Relaxed crystal structures

Cu3HgSe4 (P-43m), relaxed in r2SCAN:
{"group": "P-43m", "cell": {"a": 5.617}, "sites": [["Cu", "3c", 0, 0.5, 0.5], ["Hg", "1a", 0, 0, 0], ["Se", "4e", 0.2702, 0.2702, 0.2702]]}

Cu2HgSnSe4 (I-42m), relaxed in r2SCAN:
{"group": "I-42m", "cell": {"a": 5.866, "c": 11.475}, "sites": [["Hg", "2a", 0, 0, 0], ["Sn", "2b", 0, 0, 0.5], ["Cu", "4d", 0, 0.5, 0.25], ["Se", "8i", 0.2574, 0.2574, 0.1418]]}

Cu2HgSnTe4 (I-42m), relaxed in r2SCAN:
{"group": "I-42m", "cell": {"a": 6.26, "c": 12.358}, "sites": [["Hg", "2a", 0, 0, 0], ["Sn", "2b", 0, 0, 0.5], ["Cu", "4d", 0, 0.5, 0.25], ["Te", "8i", 0.2528, 0.2528, 0.1424]]}

Cu2HgSiTe4 (I-42m), relaxed in r2SCAN:
{"group": "I-42m", "cell": {"a": 6.15, "c": 11.848}, "sites": [["Hg", "2a", 0, 0, 0], ["Si", "2b", 0, 0, 0.5], ["Cu", "4d", 0, 0.5, 0.25], ["Te", "8i", 0.2711, 0.2711, 0.1352]]}

Cu11Hg4Ge5Te20 (I-42m), relaxed in r2SCAN:
{"group": "I-42m", "cell": {"a": 6.134, "c": 59.856}, "sites": [["Cu", "2a", 0, 0, 0], ["Cu", "8h", 0, 0.5, 0.0475], ["Cu", "8h", 0, 0.5, 0.1488], ["Cu", "4d", 0, 0.5, 0.25], ["Hg", "4e", 0, 0, 0.1993], ["Hg", "4e", 0, 0, 0.4013], ["Ge", "2b", 0, 0, 0.5], ["Ge", "4e", 0, 0, 0.0979], ["Ge", "4e", 0, 0, 0.3005], ["Te", "8i", 0.2473, 0.2473, 0.0248], ["Te", "8i", 0.264, 0.264, 0.2273], ["Te", "8i", 0.2607, 0.2607, 0.4296], ["Te", "8i", 0.2655, 0.2655, 0.6262], ["Te", "8i", 0.2645, 0.2645, 0.8284]]}

Cu11Hg4Si5Te20 (I-42m), relaxed in r2SCAN:
{"group": "I-42m", "cell": {"a": 6.1, "c": 59.176}, "sites": [["Cu", "2a", 0, 0, 0], ["Cu", "8h", 0, 0.5, 0.0476], ["Cu", "8h", 0, 0.5, 0.1489], ["Cu", "4d", 0, 0.5, 0.25], ["Hg", "4e", 0, 0, 0.1993], ["Hg", "4e", 0, 0, 0.4013], ["Si", "2b", 0, 0, 0.5], ["Si", "4e", 0, 0, 0.0981], ["Si", "4e", 0, 0, 0.3005], ["Te", "8i", 0.2538, 0.2538, 0.0243], ["Te", "8i", 0.2704, 0.2704, 0.2267], ["Te", "8i", 0.2677, 0.2677, 0.4289], ["Te", "8i", 0.2715, 0.2715, 0.6257], ["Te", "8i", 0.2709, 0.2709, 0.8278]]}

Cu9Hg4Be3Ge4Te20 (I-4), relaxed in r2SCAN:
{"group": "I-4", "cell": {"a": 6.099, "c": 59.225}, "sites": [["Cu", "2a", 0, 0, 0], ["Be", "2b", 0, 0, 0.5], ["Cu", "4f", 0, 0.5, 0.0445], ["Be", "4f", 0, 0.5, 0.956], ["Cu", "4f", 0, 0.5, 0.1475], ["Cu", "4f", 0, 0.5, 0.8534], ["Cu", "2c", 0, 0.5, 0.25], ["Cu", "2d", 0, 0.5, 0.75], ["Hg", "4e", 0, 0, 0.1984], ["Hg", "4e", 0, 0, 0.4036], ["Ge", "4e", 0, 0, 0.0949], ["Ge", "4e", 0, 0, 0.3014], ["Te", "8g", 0.2692, 0.2523, 0.0226], ["Te", "8g", 0.2637, 0.264, 0.2268], ["Te", "8g", 0.2628, 0.2526, 0.4329], ["Te", "8g", 0.2686, 0.2641, 0.6239], ["Te", "8g", 0.2636, 0.2657, 0.8298]]}

Cu5Hg2BeGe2Te10 (I-42m), no spin, relaxed in r2SCAN:
{"group": "I-42m", "cell": {"a": 6.076, "c": 59.937}, "sites": [["Be", "2a", 0, 0, 0], ["Be", "2b", 0, 0, 0.5], ["Cu", "8h", 0, 0.5, 0.0454], ["Cu", "8h", 0, 0.5, 0.1478], ["Cu", "4d", 0, 0.5, 0.25], ["Hg", "4e", 0, 0, 0.1989], ["Hg", "4e", 0, 0, 0.4029], ["Ge", "4e", 0, 0, 0.0963], ["Ge", "4e", 0, 0, 0.3011], ["Te", "8i", 0.2526, 0.2526, 0.0219], ["Te", "8i", 0.2639, 0.2639, 0.227], ["Te", "8i", 0.2598, 0.2598, 0.4314], ["Te", "8i", 0.2653, 0.2653, 0.6249], ["Te", "8i", 0.264, 0.264, 0.8291]]}

Cu5Hg2BeGe2Te10 (I-42m), relaxed in r2SCAN:
{"group": "I-42m", "cell": {"a": 6.075, "c": 59.951}, "sites": [["Be", "2a", 0, 0, 0], ["Be", "2b", 0, 0, 0.5], ["Cu", "8h", 0, 0.5, 0.0454], ["Cu", "8h", 0, 0.5, 0.1478], ["Cu", "4d", 0, 0.5, 0.25], ["Hg", "4e", 0, 0, 0.1989], ["Hg", "4e", 0, 0, 0.4029], ["Ge", "4e", 0, 0, 0.0963], ["Ge", "4e", 0, 0, 0.3011], ["Te", "8i", 0.2526, 0.2526, 0.0219], ["Te", "8i", 0.2639, 0.2639, 0.227], ["Te", "8i", 0.2599, 0.2599, 0.4313], ["Te", "8i", 0.2653, 0.2653, 0.6249], ["Te", "8i", 0.264, 0.264, 0.8291]]}

Cu5Hg2BeGe2Te10 (I-4), relaxed in r2SCAN:
{"group": "I-4", "cell": {"a": 6.058, "c": 60.173}, "sites": [["Hg", "2a", 0, 0, 0], ["Hg", "2b", 0, 0, 0.5], ["Cu", "4f", 0, 0.5, 0.0521], ["Be", "4f", 0, 0.5, 0.9481], ["Cu", "4f", 0, 0.5, 0.148], ["Cu", "4f", 0, 0.5, 0.8527], ["Cu", "2c", 0, 0.5, 0.25], ["Cu", "2d", 0, 0.5, 0.75], ["Hg", "4e", 0, 0, 0.1992], ["Cu", "4e", 0, 0, 0.3998], ["Ge", "4e", 0, 0, 0.0992], ["Ge", "4e", 0, 0, 0.3014], ["Te", "8g", 0.2593, 0.243, 0.0303], ["Te", "8g", 0.2647, 0.2649, 0.227], ["Te", "8g", 0.247, 0.2365, 0.4253], ["Te", "8g", 0.2503, 0.2462, 0.6245], ["Te", "8g", 0.2604, 0.262, 0.8292]]}

Cu5Hg2BeGe2Te10 (C2), relaxed in r2SCAN:
{"group": "I2", "cell": {"a": 6.071, "b": 59.881, "c": 6.076, "beta": 90.16}, "sites": [["Hg", "2a", 0, 0, 0], ["Be", "2a", 0, 0.4993, 0], ["Hg", "2b", 0.5, 0.05, 0], ["Cu", "2b", 0.5, 0.5515, 0], ["Ge", "2a", 0, 0.1029, 0], ["Cu", "2a", 0, 0.6032, 0], ["Cu", "2b", 0.5, 0.1517, 0], ["Cu", "2b", 0.5, 0.6509, 0], ["Hg", "2a", 0, 0.2031, 0], ["Ge", "2a", 0, 0.7022, 0], ["Cu", "2b", 0.5, 0.2538, 0], ["Cu", "2b", 0.5, 0.7537, 0], ["Ge", "2a", 0, 0.3053, 0], ["Hg", "2a", 0, 0.8045, 0], ["Cu", "2b", 0.5, 0.3567, 0], ["Cu", "2b", 0.5, 0.8559, 0], ["Cu", "2a", 0, 0.4044, 0], ["Ge", "2a", 0, 0.9046, 0], ["Be", "2b", 0.5, 0.4526, 0], ["Cu", "2b", 0.5, 0.9519, 0], ["Te", "4c", 0.2582, 0.0249, 0.2956], ["Te", "4c", 0.2388, 0.0782, 0.7291], ["Te", "4c", 0.2555, 0.1282, 0.2511], ["Te", "4c", 0.2594, 0.1745, 0.7385], ["Te", "4c", 0.2657, 0.2308, 0.2651], ["Te", "4c", 0.2345, 0.2768, 0.7649], ["Te", "4c", 0.2402, 0.3332, 0.2381], ["Te", "4c", 0.2444, 0.3796, 0.7508], ["Te", "4c", 0.252, 0.4296, 0.2393], ["Te", "4c", 0.2323, 0.4741, 0.7788]]}
